Relaxed surfaces of ScZr3Os4 (Im-3m)

Miller indices refer to the conventional cell with roughly a = 6.5 Å. A slab's termination, or an adsorbate's site, needn't be the most stable one. Unless it was free, the lattice is the bulk crystal's, which may come from another functional.

A (110) slab (12 Os, 3 Sc and 9 Zr atoms), relaxed in PBEsol with the first 8 atoms held:
24
Lattice="5.5944 0 0 -1.8648 5.2744 0 0 0 26.4195" pbc="T T F"
Sc 0 0 12.068
Os 2.797 0 12.068
Os -0.932 2.637 12.068
Zr 1.865 2.637 12.068
Os 0.932 1.319 14.352
Zr 3.73 1.319 14.352
Zr 0 3.956 14.352
Os 2.797 3.956 14.352
Zr 0 0 7.495
Sc 1.865 2.637 7.471
Os 2.797 0 7.658
Os -0.932 2.637 7.658
Os 0.927 1.311 9.786
Zr 3.724 1.323 9.77
Zr 0.006 3.952 9.77
Os 2.802 3.963 9.786
Zr 0 0 16.646
Os 2.797 0 16.642
Os -0.932 2.637 16.642
Sc 1.865 2.637 16.627
Os 0.901 1.274 18.777
Os 2.829 4.001 18.777
Zr 3.678 1.355 18.929
Zr 0.051 3.92 18.929

A (211) slab (16 Os, 4 Sc and 12 Zr atoms), relaxed in PBEsol:
32
Lattice="5.5944 0 0 0 9.1356 0 0 0 25.5489" pbc="T T F"
Zr 0.131 6.846 7.655
Os 0.215 2.293 8.016
Sc 3.619 0.048 8.732
Zr 3.646 4.528 8.778
Os 0.816 4.6 8.857
Os 0.753 9.115 8.867
Os 4.671 6.836 10.045
Zr 1.838 2.279 10.121
Os 4.577 2.286 10.093
Zr 1.905 6.863 10.112
Os 2.797 -0.001 11.428
Os 2.799 4.566 11.412
Sc 5.579 4.568 11.463
Zr 5.577 9.13 11.473
Zr 3.766 6.845 12.747
Os 0.9 2.283 12.785
Zr 3.693 2.278 12.802
Os 0.965 6.851 12.764
Sc 1.88 0.001 14.086
Zr 1.882 4.562 14.076
Os 4.662 4.567 14.121
Os 4.66 9.133 14.137
Zr 5.554 2.295 15.437
Zr 0.026 6.846 15.428
Os 2.788 2.269 15.504
Os 2.882 6.854 15.456
Os 1.049 0.033 16.692
Os 1.112 4.547 16.682
Sc 3.84 4.616 16.817
Zr 3.813 9.096 16.771
Os 1.65 6.861 17.533
Zr 1.733 2.279 17.894

A (321) slab (24 Os, 6 Sc and 18 Zr atoms), relaxed in PBEsol with the first 20 atoms held:
48
Lattice="5.5944 0 0 -1.8648 13.9548 0 0 0 25.3588" pbc="T T F"
Zr 1.865 5.482 10.953
Os 4.662 5.482 10.953
Os 0.932 12.46 10.953
Zr 3.73 12.46 10.953
Sc 0 2.99 11.816
Os 2.797 2.99 11.816
Os -0.932 9.968 11.816
Zr 1.865 9.968 11.816
Os 0.932 0.498 12.679
Zr 3.73 0.498 12.679
Zr 0 7.476 12.679
Os 2.797 7.476 12.679
Os 0.932 4.984 13.543
Zr 3.73 4.984 13.543
Sc 0 11.961 13.543
Os 2.797 11.961 13.543
Zr 1.865 2.492 14.406
Os 4.662 2.492 14.406
Os 0.932 9.469 14.406
Zr 3.73 9.469 14.406
Zr 0.202 1.47 7.705
Os 2.112 8.388 8.041
Sc 1.815 12.932 8.337
Zr -0.056 5.956 8.364
Os 2.757 6.029 8.535
Os -1.022 13.039 8.549
Zr -0.076 10.473 9.133
Zr 3.65 3.493 9.168
Os 2.704 10.458 9.235
Os 0.843 3.462 9.258
Zr 1.909 0.996 10.105
Os 4.653 1.031 10.057
Os 0.895 7.981 10.063
Sc 3.747 7.983 10.1
Sc 1.814 6.974 15.22
Os 4.649 6.958 15.314
Os 0.999 13.941 15.298
Zr 3.723 13.949 15.27
Os 2.872 4.523 16.085
Zr 0.076 4.49 16.198
Os -0.822 11.422 16.152
Zr 1.933 11.45 16.231
Os 1.019 1.945 16.825
Os 2.854 8.916 16.819
Sc 3.786 2.032 17.049
Zr 0.056 8.956 16.981
Os -0.227 13.522 17.32
Zr 3.431 6.522 17.637

A (100) slab (16 Os, 4 Sc and 12 Zr atoms), relaxed in PBEsol:
32
Lattice="6.4598 0 0 0 6.4598 0 0 0 27.9197" pbc="T T F"
Os 4.818 1.642 7.863
Os 1.642 4.818 7.863
Sc 0 0 9.091
Zr 3.23 0 9.1
Zr 0 3.23 9.1
Zr 3.23 3.23 9.112
Os 1.621 1.621 10.708
Os 4.839 4.839 10.708
Os 4.858 1.602 10.779
Os 1.602 4.858 10.779
Zr 0 0 12.345
Zr 3.23 0 12.34
Zr 0 3.23 12.34
Sc 3.23 3.23 12.339
Os 1.609 1.609 13.948
Os 4.851 4.851 13.948
Os 4.839 1.621 13.972
Os 1.621 4.839 13.972
Sc 0 0 15.581
Zr 3.23 0 15.58
Zr 0 3.23 15.58
Zr 3.23 3.23 15.575
Os 1.628 1.628 17.14
Os 4.832 4.832 17.14
Os 4.851 1.609 17.212
Os 1.609 4.851 17.212
Zr 0 0 18.807
Zr 3.23 0 18.82
Zr 0 3.23 18.82
Sc 3.23 3.23 18.829
Os 1.588 1.588 20.057
Os 4.872 4.872 20.057
